Relaxed structures: Sc7Te

In Sc7Te, one Te atom in 4 was replaced by S, Se or I. All runs used one cell of 32 atoms, in which the atoms and the lattice relaxed.

Sc7Te (Cmcm), relaxed in r2SCAN:
{"group": "Cmcm", "cell": {"a": 3.616, "b": 11.557, "c": 18.672}, "sites": [["Sc", "4c", 0, 0.0655, 0.75], ["Sc", "8f", 0, 0.1443, 0.5126], ["Sc", "8f", 0, 0.2527, 0.1445], ["Sc", "8f", 0, 0.4831, 0.6071], ["Te", "4c", 0, 0.3548, 0.75]]}

Sc7Te (started in Cmcm), relaxed in PBEsol (doubtful: it relaxed to a cell whose proportions differ from the given one's by over 8%):
{"group": "P2_1/m", "cell": {"a": 3.534, "b": 18.654, "c": 5.924, "beta": 107.33}, "sites": [["Sc", "2e", 0.0685, 0.25, 0.1367], ["Sc", "4f", 0.1424, 0.0123, 0.2845], ["Sc", "4f", 0.2515, 0.6431, 0.5037], ["Sc", "4f", 0.4825, 0.1095, 0.965], ["Te", "2e", 0.3538, 0.25, 0.707]]}

S substituting for Te in Sc7Te (Cmcm), 1 in 4, relaxed in r2SCAN:
32
Lattice="-1.8076 5.7612 0 7.2256 -0.0014 0 -3.6128 0.0007 -18.3939" pbc="T T T"
Sc -3.606 1.673 -18.117
Sc -0.01 1.701 -18.059
Sc -3.634 5.568 -16.358
Sc 0.022 5.552 -16.4
Sc -1.95 2.864 -15.604
Sc 1.94 2.87 -15.599
Sc 3.723 0.504 -13.795
Sc -0.109 0.668 -13.795
Te -0.019 4.01 -13.795
S -3.597 4.225 -13.795
Sc -1.95 2.864 -11.986
Sc 1.94 2.87 -11.992
Sc -3.634 5.568 -11.233
Sc 0.022 5.552 -11.191
Sc -0.01 1.701 -9.532
Sc 3.619 1.671 -9.474
Sc -1.841 4.107 -9.027
Sc 1.841 4.092 -9.02
Sc 1.799 0.203 -7.291
Sc 5.428 0.21 -7.261
Sc -0.004 2.919 -6.573
Sc 3.618 2.925 -6.556
Te 1.807 1.681 -4.607
Te 5.42 1.681 -4.589
Sc -1.807 5.019 -4.595
Sc 1.806 5.018 -4.602
Sc 0.006 2.925 -2.641
Sc 3.609 2.918 -2.624
Sc 1.815 0.21 -1.936
Sc 5.412 0.203 -1.906
Sc 1.772 4.106 -0.17
Sc 5.454 4.092 -0.177

S substituting for Te in Sc7Te (Cmcm), 1 in 4, relaxed in PBEsol (doubtful: it relaxed to a cell whose proportions differ from the given one's by over 8%):
32
Lattice="-1.7675 5.639 0 7.0633 -0.0021 0 -3.5316 0.0011 -18.3771" pbc="T T T"
Sc -3.515 1.609 -18.099
Sc -0.019 1.646 -18.048
Sc -3.551 5.433 -16.282
Sc 0.017 5.428 -16.348
Sc -1.902 2.816 -15.613
Sc 1.893 2.811 -15.601
Sc 3.619 0.543 -13.783
Sc -0.086 0.672 -13.783
Te -0.017 3.914 -13.783
S -3.52 4.125 -13.783
Sc -1.902 2.816 -11.953
Sc 1.893 2.811 -11.965
Sc -3.551 5.433 -11.284
Sc 0.017 5.428 -11.218
Sc -0.019 1.646 -9.517
Sc 3.548 1.606 -9.467
Sc -1.805 4.049 -9.022
Sc 1.804 4.025 -9.019
Sc 1.757 0.208 -7.241
Sc 5.307 0.212 -7.204
Sc -0.006 2.85 -6.594
Sc 3.539 2.852 -6.58
Te 1.767 1.662 -4.605
Te 5.298 1.661 -4.583
Sc -1.766 4.88 -4.59
Sc 1.765 4.879 -4.599
Sc 3.526 2.849 -2.594
Sc 0.007 2.853 -2.609
Sc 1.776 0.213 -1.985
Sc 5.289 0.207 -1.947
Sc 1.727 4.048 -0.167
Sc 5.335 4.024 -0.17

Se substituting for Te in Sc7Te (Cmcm), 1 in 4, relaxed in r2SCAN:
32
Lattice="-1.805 5.7684 0 7.2199 -0.0001 0 -3.61 0 -18.5032" pbc="T T T"
Sc -3.602 1.67 -18.242
Sc -0.009 1.688 -18.207
Sc -3.625 5.577 -16.477
Sc 0.016 5.566 -16.509
Sc -1.89 2.861 -15.751
Sc 1.887 2.865 -15.747
Sc 3.673 0.61 -13.877
Sc -0.061 0.708 -13.877
Te -0.011 4.049 -13.877
Se -3.602 4.156 -13.877
Sc -1.89 2.861 -12.004
Sc 1.887 2.865 -12.008
Sc -3.625 5.577 -11.277
Sc 0.016 5.566 -11.246
Sc -0.009 1.688 -9.548
Sc 3.618 1.67 -9.513
Sc -1.828 4.11 -9.058
Sc 1.829 4.099 -9.055
Sc 1.801 0.2 -7.31
Sc 5.419 0.204 -7.289
Sc -0.003 2.92 -6.599
Sc 3.614 2.924 -6.588
Te 1.805 1.681 -4.632
Te 5.415 1.68 -4.619
Sc -1.805 5.02 -4.624
Sc 1.805 5.02 -4.628
Sc 0.004 2.924 -2.663
Sc 3.607 2.92 -2.653
Sc 1.809 0.204 -1.963
Sc 5.411 0.2 -1.941
Sc 1.782 4.11 -0.194
Sc 5.439 4.099 -0.197

Se substituting for Te in Sc7Te (Cmcm), 1 in 4, relaxed in PBEsol (doubtful: it relaxed to a cell whose proportions differ from the given one's by over 8%):
32
Lattice="-1.765 5.6424 0 7.0552 -0.0015 0 -3.5276 0.0008 -18.5039" pbc="T T T"
Sc -3.516 1.607 -18.245
Sc -0.012 1.627 -18.216
Sc 0.012 5.44 -16.465
Sc -3.542 5.443 -16.423
Sc -1.84 2.811 -15.78
Sc 1.836 2.808 -15.773
Sc -0.049 0.715 -13.878
Sc 3.577 0.654 -13.878
Se -3.525 4.038 -13.878
Te -0.009 3.952 -13.878
Sc -1.84 2.811 -11.976
Sc 1.836 2.808 -11.983
Sc -3.542 5.443 -11.333
Sc 0.012 5.44 -11.291
Sc -0.012 1.627 -9.54
Sc 3.539 1.606 -9.511
Sc -1.787 4.047 -9.062
Sc 1.786 4.032 -9.061
Sc 1.759 0.204 -7.263
Sc 5.297 0.205 -7.24
Sc -0.003 2.847 -6.626
Sc 3.532 2.849 -6.618
Te 1.764 1.659 -4.633
Te 5.292 1.658 -4.619
Sc -1.764 4.877 -4.624
Sc 1.763 4.876 -4.628
Sc 0.004 2.85 -2.634
Sc 3.524 2.847 -2.626
Sc 1.769 0.206 -2.012
Sc 5.287 0.203 -1.989
Sc 1.741 4.046 -0.19
Sc 5.313 4.031 -0.191

I substituting for Te in Sc7Te (Cmcm), 1 in 4, relaxed in r2SCAN:
32
Lattice="-1.7993 5.7944 0 7.1988 0.0005 0 -3.5994 -0.0003 -18.7138" pbc="T T T"
Sc -3.61 1.679 -18.49
Sc 0.011 1.668 -18.497
Sc -3.593 5.612 -16.749
Sc -0.006 5.604 -16.698
Sc -1.777 2.847 -16.038
Sc 1.778 2.862 -16.04
Sc 0.026 0.806 -14.035
Sc 3.574 0.76 -14.035
I -3.597 4.085 -14.035
Te -0.005 4.108 -14.035
Sc -1.777 2.847 -12.033
Sc 1.778 2.862 -12.031
Sc -0.006 5.604 -11.373
Sc -3.593 5.612 -11.322
Sc 0.011 1.668 -9.574
Sc 3.589 1.679 -9.581
Sc -1.783 4.119 -9.121
Sc 1.784 4.131 -9.119
Sc 5.398 0.192 -7.352
Sc 1.801 0.191 -7.336
Sc 0.003 2.928 -6.651
Sc 3.597 2.928 -6.653
Te 1.8 1.681 -4.674
Te 5.399 1.681 -4.683
Sc -1.799 5.034 -4.68
Sc 1.8 5.034 -4.676
Sc -0.003 2.928 -2.704
Sc 3.603 2.928 -2.706
Sc 1.798 0.192 -2.005
Sc 5.4 0.192 -2.021
Sc 1.817 4.12 -0.236
Sc 5.384 4.132 -0.238

I substituting for Te in Sc7Te (Cmcm), 1 in 4, relaxed in PBEsol (doubtful: it relaxed to a cell whose proportions differ from the given one's by over 8%):
32
Lattice="-1.76 5.6698 0 7.0363 -0.0011 0 -3.5181 0.0006 -18.6991" pbc="T T T"
Sc -3.525 1.619 -18.477
Sc 0.006 1.61 -18.481
Sc -3.514 5.483 -16.684
Sc -0.006 5.473 -16.643
Sc -1.746 2.798 -16.045
Sc 1.743 2.808 -16.045
Sc 0.019 0.813 -14.024
Sc 3.499 0.766 -14.024
I -3.517 3.988 -14.024
Te -0.006 4.002 -14.024
Sc -1.746 2.798 -12.004
Sc 1.743 2.808 -12.004
Sc -3.514 5.483 -11.365
Sc -0.006 5.473 -11.405
Sc 0.006 1.61 -9.567
Sc 3.511 1.618 -9.572
Sc -1.748 4.056 -9.118
Sc 1.748 4.063 -9.118
Sc 1.761 0.197 -7.286
Sc 5.275 0.196 -7.297
Sc 0.003 2.856 -6.674
Sc 3.516 2.856 -6.675
Te 1.76 1.662 -4.671
Te 5.278 1.661 -4.678
Sc -1.759 4.893 -4.677
Sc 1.759 4.892 -4.673
Sc -0.002 2.857 -2.674
Sc 3.521 2.856 -2.676
Sc 1.757 0.197 -2.053
Sc 5.279 0.197 -2.063
Sc 1.77 4.055 -0.232
Sc 5.266 4.063 -0.232
